Relaxed structures: amorphous Al0.5Sc0.5O1.29N0.14 on 4H-SiC

The learned potential PET-MAD made the insulator by melting and quenching. DFT then relaxed each cell, the stacks only partly.

A periodic stack with two interfaces, and hydrogen caps where the channel is cut (Al23C120H24N8O69Sc23Si120), relaxed in r2SCAN:
387
Lattice="9.2284 5.328 0 -9.2284 5.328 0 0 0 45.2559" pbc="T T T"
Si 4.585 2.668 0.024
Si -6.216 5.317 0.034
Si -3.103 5.329 0.004
Si 6.133 5.32 0.03
Si 9.184 5.327 0.022
Si 1.501 7.978 0.024
Si 4.572 7.98 0.049
Si 3.08 5.316 0.064
C -0.031 1.781 0.606
C -4.657 4.435 0.595
C -1.558 4.444 0.598
C 1.532 4.424 0.583
C 7.666 4.435 0.616
C -6.179 7.083 0.632
C -3.092 7.105 0.616
C -0.025 7.07 0.559
C 6.118 7.103 0.619
C 1.494 9.758 0.649
C 4.607 4.436 0.667
C 3.044 7.098 0.657
Si -0.006 1.78 2.502
Si -4.622 4.439 2.516
Si -1.535 4.445 2.487
Si 1.533 4.436 2.496
Si 4.615 4.438 2.534
Si 7.686 4.438 2.514
Si -6.158 7.098 2.52
Si -3.072 7.104 2.506
Si -0.007 7.09 2.48
Si 3.07 7.101 2.534
Si 6.147 7.105 2.514
Si 1.528 9.767 2.529
C -1.538 0.888 3.142
C 1.538 0.888 3.142
C -6.152 3.552 3.142
C -3.076 3.552 3.142
C 0 3.552 3.142
C 3.076 3.552 3.142
C 6.152 3.552 3.142
C -4.614 6.216 3.142
C -1.538 6.216 3.142
C 1.538 6.216 3.142
C 4.614 6.216 3.142
C 0 8.88 3.142
Si -1.538 0.888 5.036
Si 1.538 0.888 5.036
Si -6.152 3.552 5.036
Si -3.076 3.552 5.036
Si 0 3.552 5.036
Si 3.076 3.552 5.036
Si 6.152 3.552 5.036
Si -4.614 6.216 5.036
Si -1.538 6.216 5.036
Si 1.538 6.216 5.036
Si 4.614 6.216 5.036
Si 0 8.88 5.036
C -3.076 1.776 5.666
C 0 1.776 5.666
C 3.076 1.776 5.666
C -7.69 4.44 5.666
C -4.614 4.44 5.666
C -1.538 4.44 5.666
C 1.538 4.44 5.666
C 4.614 4.44 5.666
C 7.69 4.44 5.666
C -3.076 7.104 5.666
C 0 7.104 5.666
C 3.076 7.104 5.666
Si -3.076 1.776 7.554
Si 0 1.776 7.554
Si 3.076 1.776 7.554
Si -7.69 4.44 7.554
Si -4.614 4.44 7.554
Si -1.538 4.44 7.554
Si 1.538 4.44 7.554
Si 4.614 4.44 7.554
Si 7.69 4.44 7.554
Si -3.076 7.104 7.554
Si 0 7.104 7.554
Si 3.076 7.104 7.554
C 0 0 8.178
C -4.614 2.664 8.178
C -1.538 2.664 8.178
C 1.538 2.664 8.178
C 4.614 2.664 8.178
C -6.152 5.328 8.178
C -3.076 5.328 8.178
C 0 5.328 8.178
C 3.076 5.328 8.178
C 6.152 5.328 8.178
C -1.538 7.992 8.178
C 1.538 7.992 8.178
Si 0 0 10.071
Si -4.614 2.664 10.071
Si -1.538 2.664 10.071
Si 1.538 2.664 10.071
Si 4.614 2.664 10.071
Si -6.152 5.328 10.071
Si -3.076 5.328 10.071
Si 0 5.328 10.071
Si 3.076 5.328 10.071
Si 6.152 5.328 10.071
Si -1.538 7.992 10.071
Si 1.538 7.992 10.071
C -3.076 1.776 10.702
C 0 1.776 10.702
C 3.076 1.776 10.702
C -7.69 4.44 10.702
C -4.614 4.44 10.702
C -1.538 4.44 10.702
C 1.538 4.44 10.702
C 4.614 4.44 10.702
C 7.69 4.44 10.702
C -3.076 7.104 10.702
C 0 7.104 10.702
C 3.076 7.104 10.702
H -3.076 1.776 11.772
H 0 1.776 11.772
H 3.076 1.776 11.772
H -7.69 4.44 11.772
H -4.614 4.44 11.772
H -1.538 4.44 11.772
H 1.538 4.44 11.772
H 4.614 4.44 11.772
H 7.69 4.44 11.772
H -3.076 7.104 11.772
H 0 7.104 11.772
H 3.076 7.104 11.772
H -3.076 1.776 15.632
H 0 1.776 15.632
H 3.076 1.776 15.632
H -7.69 4.44 15.632
H -4.614 4.44 15.632
H -1.538 4.44 15.632
H 1.538 4.44 15.632
H 4.614 4.44 15.632
H 7.69 4.44 15.632
H -3.076 7.104 15.632
H 0 7.104 15.632
H 3.076 7.104 15.632
C -3.076 1.776 16.702
C 0 1.776 16.702
C 3.076 1.776 16.702
C -7.69 4.44 16.702
C -4.614 4.44 16.702
C -1.538 4.44 16.702
C 1.538 4.44 16.702
C 4.614 4.44 16.702
C 7.69 4.44 16.702
C -3.076 7.104 16.702
C 0 7.104 16.702
C 3.076 7.104 16.702
Si 0 0 17.333
Si -4.614 2.664 17.333
Si -1.538 2.664 17.333
Si 1.538 2.664 17.333
Si 4.614 2.664 17.333
Si -6.152 5.328 17.333
Si -3.076 5.328 17.333
Si 0 5.328 17.333
Si 3.076 5.328 17.333
Si 6.152 5.328 17.333
Si -1.538 7.992 17.333
Si 1.538 7.992 17.333
C 0 0 19.227
C -4.614 2.664 19.227
C -1.538 2.664 19.227
C 1.538 2.664 19.227
C 4.614 2.664 19.227
C -6.152 5.328 19.227
C -3.076 5.328 19.227
C 0 5.328 19.227
C 3.076 5.328 19.227
C 6.152 5.328 19.227
C -1.538 7.992 19.227
C 1.538 7.992 19.227
Si -3.076 1.776 19.85
Si 0 1.776 19.85
Si 3.076 1.776 19.85
Si -7.69 4.44 19.85
Si -4.614 4.44 19.85
Si -1.538 4.44 19.85
Si 1.538 4.44 19.85
Si 4.614 4.44 19.85
Si 7.69 4.44 19.85
Si -3.076 7.104 19.85
Si 0 7.104 19.85
Si 3.076 7.104 19.85
C -3.076 1.776 21.738
C 0 1.776 21.738
C 3.076 1.776 21.738
C -7.69 4.44 21.738
C -4.614 4.44 21.738
C -1.538 4.44 21.738
C 1.538 4.44 21.738
C 4.614 4.44 21.738
C 7.69 4.44 21.738
C -3.076 7.104 21.738
C 0 7.104 21.738
C 3.076 7.104 21.738
Si -1.538 0.888 22.369
Si 1.538 0.888 22.369
Si -6.152 3.552 22.369
Si -3.076 3.552 22.369
Si 0 3.552 22.369
Si 3.076 3.552 22.369
Si 6.152 3.552 22.369
Si -4.614 6.216 22.369
Si -1.538 6.216 22.369
Si 1.538 6.216 22.369
Si 4.614 6.216 22.369
Si 0 8.88 22.369
C -1.538 0.888 24.262
C 1.538 0.888 24.262
C -6.152 3.552 24.262
C -3.076 3.552 24.262
C 0 3.552 24.262
C 3.076 3.552 24.262
C 6.152 3.552 24.262
C -4.614 6.216 24.262
C -1.538 6.216 24.262
C 1.538 6.216 24.262
C 4.614 6.216 24.262
C 0 8.88 24.262
Si -3.071 1.779 24.895
Si 0 1.779 24.877
Si -7.686 4.44 24.877
Si -4.61 4.44 24.9
Si -1.537 4.438 24.897
Si 1.545 4.441 24.897
Si 4.624 4.437 24.915
Si -6.146 7.098 24.881
Si -3.067 7.103 24.932
Si 0.007 7.105 24.889
Si 3.077 7.112 24.891
Si -1.539 9.765 24.889
C 0.016 1.789 26.746
C -6.123 7.083 26.736
C -3.046 1.791 26.779
C -7.678 4.448 26.765
C -4.594 4.439 26.788
C -1.515 4.442 26.803
C 4.657 4.439 26.831
C 1.575 4.451 26.795
C 0.035 7.113 26.783
C 3.089 7.136 26.77
C -1.514 9.767 26.779
C -3.028 7.104 26.871
Si 0.023 0.025 27.337
Si 1.585 2.639 27.396
Si -1.501 2.663 27.403
Si -6.136 5.318 27.366
Si 0.027 5.339 27.366
Si 3.129 5.371 27.383
Si 6.203 5.358 27.413
Si 1.561 8.023 27.406
Si -4.59 2.655 27.454
Si -3.064 5.304 27.461
Si -4.614 7.959 27.465
Si -1.47 8.008 27.455
O 0.002 0.07 29.002
O -0.002 5.438 29.048
O 3.148 5.524 29.015
O -4.769 7.791 29.049
N 1.606 2.538 29.07
O -1.42 2.633 29.1
O -3.089 5.081 29.102
O -6.169 5.206 29.054
O 6.453 5.491 29.059
O 1.496 8.119 29.103
O -1.163 8.158 29.099
N 4.66 7.923 29.151
Al 0.156 1.792 30.036
Al 7.829 4.538 29.979
Al -4.565 4.323 30.127
Sc 1.824 4.419 30.105
Al -6.028 7.009 30.071
Al 0.244 7.012 30.099
Al 6.117 7.058 30.174
Al 3.286 7.019 30.296
Al -7.475 4.425 30.38
Sc -1.533 4.466 30.455
O -1.269 0.936 31.027
O -7.638 6.203 30.977
O -3.14 3.414 31.142
O -4.875 5.888 31.081
N 1.692 6.276 31.099
O 3.184 8.805 31.106
O 0.213 3.435 31.207
O 6.675 3.894 31.175
O 0.109 9.338 31.214
O 3.159 3.226 31.268
O 4.777 6.375 31.307
O -0.98 6.308 31.362
Sc 4.912 4.153 32.029
Al 8.788 5.391 32.39
Sc -1.697 7.959 32.446
Sc 1.722 2.577 32.568
Sc -4.496 2.772 32.837
Al -4.615 6.142 32.828
Sc 0.629 5.771 32.874
O -3.55 7.559 32.922
O 0.433 1.189 33.416
O -6.177 6.613 33.53
O -4.037 4.63 33.555
O -1.412 9.793 33.573
O 0.242 7.601 33.701
O 1.92 4.257 33.795
O -2.937 2.22 33.898
O 4.97 4.901 33.855
O -0.636 4.834 34.206
O 3.127 7.269 34.159
Al -7.491 6.069 34.566
Al 1.692 8.043 34.743
Sc -2.334 3.975 34.785
Sc 6.556 5.827 34.809
O 1.503 9.756 35.024
Sc 3.512 5.488 35.074
Sc -0.688 8.833 35.344
Sc 0.767 3.803 35.514
O 1.609 1.853 35.903
O -0.957 2.836 35.933
O 7.943 5.201 36.168
O 0.84 7.607 36.249
O 5.081 6.086 36.261
O -2.151 8.052 36.387
O 2.047 5.173 36.491
O -2.79 4.528 36.667
Sc -2.181 6.29 37.371
Al 1.051 6.328 37.45
O -0.387 5.279 37.645
Sc -7.99 5.969 37.559
Sc -1.404 3.324 37.719
Sc 7.212 4.384 37.852
Al 5.231 6.51 37.976
N -2.246 1.593 38.634
O 5.257 4.745 38.684
O -6.34 5.679 38.667
N -0.111 10.137 38.695
O 0.553 2.139 38.771
O -1.381 7.794 38.88
O -3.325 6.006 39.032
O 1.435 7.294 38.971
N 4.354 7.743 39.019
Al 0.18 8.523 39.452
Al -0.63 1.016 39.619
Sc -4.797 4.524 39.663
Sc 2.561 1.732 40.085
Al -2.464 7.134 40.06
Al 2.967 7.191 40.197
Al -3.257 1.889 40.282
Al 4.695 4.4 40.337
O 3.101 3.639 40.732
O -3.015 3.552 40.911
O -3.264 8.524 40.979
O -5.124 6.147 41.124
N 4.594 6.093 41.116
O 7.495 6.127 41.054
O 3.02 8.767 41.121
O 1.058 1.103 41.189
O -0.221 8.69 41.195
O 1.702 6.26 41.351
O -1.844 6.263 41.463
Sc 7.675 4.532 42.195
Sc 1.951 4.559 42.273
Sc 0.014 7.007 42.345
Sc -1.911 4.303 42.385
Sc -3.831 6.918 42.372
Al 2.964 8.852 42.816
Al 1.34 0.928 42.854
Al 4.672 6.197 42.881
N 0.072 5.154 43.364
O -0.015 0.037 43.61
O 1.578 2.526 43.593
O -1.695 2.743 43.601
O -6.441 5.205 43.578
O -3.206 5.337 43.617
O 6.081 5.385 43.625
O 4.374 7.906 43.602
O 1.582 8.043 43.622
O -1.524 8.094 43.569
O 4.52 2.696 43.677
O 3.251 5.371 43.661
Si -0.009 5.268 45.08
Si 1.524 2.649 45.249
Si -1.582 2.676 45.201
Si -1.558 7.992 45.208

A periodic stack with two interfaces, and hydrogen caps where the channel is cut (Al23C120H24N8O69Sc23Si120), relaxed in r2SCAN:
387
Lattice="9.2284 5.328 0 -9.2284 5.328 0 0 0 45.6922" pbc="T T T"
Si -4.599 2.657 0.001
Si 1.58 2.698 0.035
Si 0.034 5.32 0.022
Si -1.509 7.96 0.026
Si 1.516 7.995 0.025
Si -1.506 2.683 0.115
C -6.117 7.084 0.548
C -3.052 1.769 0.626
C -4.605 4.445 0.591
C 4.661 4.448 0.596
C -7.691 4.456 0.616
C -1.534 4.455 0.644
C -3.072 7.091 0.579
C 3.082 7.11 0.599
C -1.514 9.764 0.55
C 0.031 1.792 0.658
C 1.567 4.452 0.653
C 0.008 7.094 0.662
Si 0.007 1.777 2.532
Si -7.689 4.447 2.506
Si -4.612 4.445 2.495
Si -1.542 4.446 2.522
Si 1.541 4.444 2.523
Si 4.627 4.44 2.495
Si -6.142 7.096 2.488
Si -3.079 7.096 2.496
Si 0.001 7.101 2.529
Si 3.077 7.104 2.499
Si 6.153 7.096 2.517
Si -1.534 9.767 2.488
C -1.538 0.888 3.142
C 1.538 0.888 3.142
C -6.152 3.552 3.142
C -3.076 3.552 3.142
C 0 3.552 3.142
C 3.076 3.552 3.142
C 6.152 3.552 3.142
C -4.614 6.216 3.142
C -1.538 6.216 3.142
C 1.538 6.216 3.142
C 4.614 6.216 3.142
C 0 8.88 3.142
Si -1.538 0.888 5.036
Si 1.538 0.888 5.036
Si -6.152 3.552 5.036
Si -3.076 3.552 5.036
Si 0 3.552 5.036
Si 3.076 3.552 5.036
Si 6.152 3.552 5.036
Si -4.614 6.216 5.036
Si -1.538 6.216 5.036
Si 1.538 6.216 5.036
Si 4.614 6.216 5.036
Si 0 8.88 5.036
C -3.076 1.776 5.666
C 0 1.776 5.666
C 3.076 1.776 5.666
C -7.69 4.44 5.666
C -4.614 4.44 5.666
C -1.538 4.44 5.666
C 1.538 4.44 5.666
C 4.614 4.44 5.666
C 7.69 4.44 5.666
C -3.076 7.104 5.666
C 0 7.104 5.666
C 3.076 7.104 5.666
Si -3.076 1.776 7.554
Si 0 1.776 7.554
Si 3.076 1.776 7.554
Si -7.69 4.44 7.554
Si -4.614 4.44 7.554
Si -1.538 4.44 7.554
Si 1.538 4.44 7.554
Si 4.614 4.44 7.554
Si 7.69 4.44 7.554
Si -3.076 7.104 7.554
Si 0 7.104 7.554
Si 3.076 7.104 7.554
C 0 0 8.178
C -4.614 2.664 8.178
C -1.538 2.664 8.178
C 1.538 2.664 8.178
C 4.614 2.664 8.178
C -6.152 5.328 8.178
C -3.076 5.328 8.178
C 0 5.328 8.178
C 3.076 5.328 8.178
C 6.152 5.328 8.178
C -1.538 7.992 8.178
C 1.538 7.992 8.178
Si 0 0 10.071
Si -4.614 2.664 10.071
Si -1.538 2.664 10.071
Si 1.538 2.664 10.071
Si 4.614 2.664 10.071
Si -6.152 5.328 10.071
Si -3.076 5.328 10.071
Si 0 5.328 10.071
Si 3.076 5.328 10.071
Si 6.152 5.328 10.071
Si -1.538 7.992 10.071
Si 1.538 7.992 10.071
C -3.076 1.776 10.702
C 0 1.776 10.702
C 3.076 1.776 10.702
C -7.69 4.44 10.702
C -4.614 4.44 10.702
C -1.538 4.44 10.702
C 1.538 4.44 10.702
C 4.614 4.44 10.702
C 7.69 4.44 10.702
C -3.076 7.104 10.702
C 0 7.104 10.702
C 3.076 7.104 10.702
H -3.076 1.776 11.772
H 0 1.776 11.772
H 3.076 1.776 11.772
H -7.69 4.44 11.772
H -4.614 4.44 11.772
H -1.538 4.44 11.772
H 1.538 4.44 11.772
H 4.614 4.44 11.772
H 7.69 4.44 11.772
H -3.076 7.104 11.772
H 0 7.104 11.772
H 3.076 7.104 11.772
H -3.076 1.776 15.632
H 0 1.776 15.632
H 3.076 1.776 15.632
H -7.69 4.44 15.632
H -4.614 4.44 15.632
H -1.538 4.44 15.632
H 1.538 4.44 15.632
H 4.614 4.44 15.632
H 7.69 4.44 15.632
H -3.076 7.104 15.632
H 0 7.104 15.632
H 3.076 7.104 15.632
C -3.076 1.776 16.702
C 0 1.776 16.702
C 3.076 1.776 16.702
C -7.69 4.44 16.702
C -4.614 4.44 16.702
C -1.538 4.44 16.702
C 1.538 4.44 16.702
C 4.614 4.44 16.702
C 7.69 4.44 16.702
C -3.076 7.104 16.702
C 0 7.104 16.702
C 3.076 7.104 16.702
Si 0 0 17.333
Si -4.614 2.664 17.333
Si -1.538 2.664 17.333
Si 1.538 2.664 17.333
Si 4.614 2.664 17.333
Si -6.152 5.328 17.333
Si -3.076 5.328 17.333
Si 0 5.328 17.333
Si 3.076 5.328 17.333
Si 6.152 5.328 17.333
Si -1.538 7.992 17.333
Si 1.538 7.992 17.333
C 0 0 19.227
C -4.614 2.664 19.227
C -1.538 2.664 19.227
C 1.538 2.664 19.227
C 4.614 2.664 19.227
C -6.152 5.328 19.227
C -3.076 5.328 19.227
C 0 5.328 19.227
C 3.076 5.328 19.227
C 6.152 5.328 19.227
C -1.538 7.992 19.227
C 1.538 7.992 19.227
Si -3.076 1.776 19.85
Si 0 1.776 19.85
Si 3.076 1.776 19.85
Si -7.69 4.44 19.85
Si -4.614 4.44 19.85
Si -1.538 4.44 19.85
Si 1.538 4.44 19.85
Si 4.614 4.44 19.85
Si 7.69 4.44 19.85
Si -3.076 7.104 19.85
Si 0 7.104 19.85
Si 3.076 7.104 19.85
C -3.076 1.776 21.738
C 0 1.776 21.738
C 3.076 1.776 21.738
C -7.69 4.44 21.738
C -4.614 4.44 21.738
C -1.538 4.44 21.738
C 1.538 4.44 21.738
C 4.614 4.44 21.738
C 7.69 4.44 21.738
C -3.076 7.104 21.738
C 0 7.104 21.738
C 3.076 7.104 21.738
Si -1.538 0.888 22.369
Si 1.538 0.888 22.369
Si -6.152 3.552 22.369
Si -3.076 3.552 22.369
Si 0 3.552 22.369
Si 3.076 3.552 22.369
Si 6.152 3.552 22.369
Si -4.614 6.216 22.369
Si -1.538 6.216 22.369
Si 1.538 6.216 22.369
Si 4.614 6.216 22.369
Si 0 8.88 22.369
C -1.538 0.888 24.262
C 1.538 0.888 24.262
C -6.152 3.552 24.262
C -3.076 3.552 24.262
C 0 3.552 24.262
C 3.076 3.552 24.262
C 6.152 3.552 24.262
C -4.614 6.216 24.262
C -1.538 6.216 24.262
C 1.538 6.216 24.262
C 4.614 6.216 24.262
C 0 8.88 24.262
Si -0.003 1.779 24.907
Si 3.067 1.777 24.866
Si -4.619 4.436 24.884
Si -1.539 4.435 24.9
Si 1.532 4.443 24.906
Si 4.62 4.449 24.905
Si -3.08 7.098 24.872
Si -0.003 7.105 24.909
Si 3.072 7.103 24.901
Si 6.149 7.09 24.919
Si -1.538 9.762 24.917
Si 1.537 9.764 24.893
C 3.04 1.781 26.731
C -3.111 7.082 26.741
C -0.016 1.781 26.823
C -7.691 4.439 26.785
C -4.641 4.426 26.766
C -1.561 4.423 26.794
C 4.622 4.448 26.808
C 1.515 4.452 26.803
C -0.022 7.111 26.814
C 3.055 7.099 26.789
C 6.132 7.065 26.841
C -1.534 9.746 26.83
Si 4.577 2.655 27.304
Si -1.577 2.645 27.424
Si 1.533 2.685 27.406
Si -9.215 5.319 27.432
Si -6.157 5.343 27.369
Si -3.121 5.305 27.373
Si 3.073 5.324 27.433
Si -1.593 7.954 27.417
Si 1.528 8.003 27.428
Si 4.58 7.98 27.419
Si -0.037 5.338 27.464
Si 6.173 5.277 27.537
O 4.446 2.61 28.937
O -4.622 2.725 29.046
O -3.096 5.25 29.031
O -6.174 5.504 29.006
O -1.631 2.617 29.124
O 1.617 2.713 29.086
O -9.113 5.351 29.066
O 3.029 5.359 29.06
O -1.842 7.742 29.052
O 1.567 8.034 29.091
O 6.335 5.095 29.194
N -0.131 5.397 29.202
Al 3.062 1.817 29.891
Al -1.744 6.083 29.947
Sc 1.625 6.204 30.068
Sc -3.269 3.335 30.245
Sc -0.039 3.498 30.288
Sc -7.461 4.441 30.435
Sc -3.398 8.542 30.363
Sc 8.071 5.73 30.561
O -1.977 4.626 31.148
O -7.224 6.323 31.11
O -5.008 7.561 31.309
O -2.108 7.174 31.448
O -0.038 9.591 31.401
O -0.529 2.085 31.631
O 0.802 4.642 31.805
O -5.842 4.168 31.907
O 6.559 4.569 31.886
O 1.985 6.978 31.86
O 5.714 7.337 32.12
Sc -5.87 6.193 32.539
Sc -1.116 8.64 32.725
Sc -2.21 5.604 32.891
Sc 3.614 7.713 32.856
Al 5.76 5.659 32.991
Al 1.135 6.033 33.144
Sc 0.505 3.196 33.228
O -0.564 6.68 33.617
Al -2.693 2.633 33.683
O -1.447 3.818 33.749
O 4.199 5.672 33.721
O 1.932 1.789 33.857
N -4.062 6.082 34.001
O 6.946 6.31 34.228
O -4.237 3.169 34.334
O 1.509 4.722 34.289
O 2.091 7.284 34.308
O 0.06 9.496 34.251
O -2.363 8.742 34.567
Al -4.673 4.694 35.046
Al 1.408 8.71 35.042
O -6.533 4.659 35.095
Sc -4.139 7.906 35.08
Al -7.381 6.259 35.352
Sc 7.921 5.07 35.519
Sc 2.918 5.591 35.498
Sc -1.224 7.113 35.645
O 0.357 0.618 36.275
O 4.351 4.094 36.381
O 0.418 8.074 36.442
O -1.274 5.404 36.611
O 2.729 1.657 36.673
N -3.097 7.33 36.732
O -4.192 4.546 36.784
O 3.071 7.387 36.872
O 1.726 4.8 37.129
Al -2.856 5.647 37.461
Al -5.305 3.435 37.648
Al 5.715 3.568 37.596
O 6.97 4.839 37.617
Sc 2.856 3.33 37.755
Al 1.556 7.844 37.793
Sc -7.822 5.958 38.118
Sc 0.023 5.157 38.245
N -6.922 4.124 38.356
O 4.578 3.435 38.959
O 0.907 6.83 39.061
O 1.947 2.216 39.245
O -4.615 2.986 39.182
N -2.296 5.372 39.186
Al 7.646 4.628 39.281
O -0.129 0.223 39.406
O -1.869 8.3 39.442
O 0.455 4.292 39.902
Sc -6.279 3.745 40.323
Sc -3.25 3.821 40.285
Al -2.048 6.798 40.287
Al 4.644 3.184 40.676
Al 1.466 3.072 40.781
Sc 1.113 6.122 41.049
Al 0.036 0.304 41.177
O -4.813 4.782 41.273
O 7.531 5.066 41.353
O -3.383 7.347 41.425
O 3.275 2.456 41.619
O -7.763 4.733 41.604
O -0.878 6.443 41.623
O 2.362 7.71 41.645
O 0.334 1.964 41.708
N -2.86 2.475 41.732
O 1.972 4.51 41.776
N 4.912 4.621 41.779
Al 6.03 6.078 42.088
Sc -4.878 6.205 42.639
Al 3.366 4.098 42.794
Sc -2.789 8.918 42.822
Al 2.092 9.042 42.923
Al -3.008 3.358 43.296
Al -1.368 6.126 43.298
Al 0.092 1.988 43.451
N -2.981 5.236 43.789
O 4.672 2.74 43.943
O -6.181 5.077 43.923
O 6.308 5.355 43.926
O 0.032 0.304 44.017
O -1.571 7.782 44.041
O -4.434 2.705 44.083
O -1.439 2.712 44.119
O 1.528 2.722 44.093
O 3.161 5.22 44.09
O -0.049 5.365 44.096
O 1.354 8.097 44.121
Si 0.023 0.035 45.648
Si 4.641 2.686 45.642
Si -6.156 5.272 45.621
Si -3.066 5.309 45.596
Si 6.188 5.353 45.607
Si 3.103 5.325 45.677
